Crystal record: Fr4K2I5Cl (P-3m1)

This crystal was modelled from Fr2KI3 (P-3m1; itself a constructed crystal) by rearranging the K and Fr atoms into a pattern of space group P-3m1, then replacing 16.7% of the I by Cl in an ordered pattern.

Method
r2SCAN: meta-GGA DFT (VASP), gave the structure
HSE06: hybrid DFT (VASP), relaxed for itself
PBEsol: plane-wave DFT (VASP), relaxed for itself

Computing times, on virtual CPUs of a shared Intel Xeon server
Method | k-points | One run
r2SCAN (VASP) | 6×6×1 | 4.2 min on 4 CPUs
PBEsol (VASP) | 6×6×1 | 5.7 min on 2 CPUs
HSE06 (VASP) | 3×3×1 | 3.9 min on 16 CPUs
One run is the wall time to compute the 12-atom cell from scratch, at fixed geometry with those k-points, plus any analysis of its bands, orbitals and charges, which differs between methods. Semilocal runs correct the energies, forces and stresses of HSE06 (VASP) for a coarse k-mesh, and a single run's time leaves them out.

Spin-orbit coupling is left out of the properties listed below, though the crystal holds I. The formation energy's elemental references include the I2 molecule. The HSE06 k-mesh is coarse, which can put its gap about 0.05 eV off.

Structure
Trigonal, P-3m1 (No. 164), with a = 5.286 Å, c = 26.201 Å
Fr 2c (0, 0, 0.2181), 2d (1/3, 2/3, 0.4060)
Cl 1a (0, 0, 0)
I 1b (0, 0, 1/2), 2d (1/3, 2/3, 0.1244), 2d (2/3, 1/3, 0.3120)
K 2d (2/3, 1/3, 0.0530)

Properties
Property | Method and value
Band gap (eV) | r2SCAN gives 4.12, HSE06 gives 4.55, PBEsol gives 3.56
Formation energy (eV/atom) | r2SCAN gives −1.859, HSE06 gives −1.710, PBEsol gives −1.649
Volume per atom (Å³) | r2SCAN gives 52.83, HSE06 gives 53.72, PBEsol gives 50.28
Bulk modulus (GPa) | r2SCAN gives 10, PBEsol gives 11
Harmonic-mean electron mass (m_e) | r2SCAN gives 0.361
Shear modulus (GPa) | r2SCAN gives 4, PBEsol gives 4

In r2SCAN the gap is direct in this ordered cell; the valence edge is mainly I p; the conduction edge is mainly Fr s and I s.

Stability
At 0 K, the machine-learned potential PET-MAD-S 1.6 finds a vibration that is very soft or unstable. Its r2SCAN energy of mixing from Fr2KI3 and Fr2KCl3 in the P-3m1 structure is +13 meV/atom.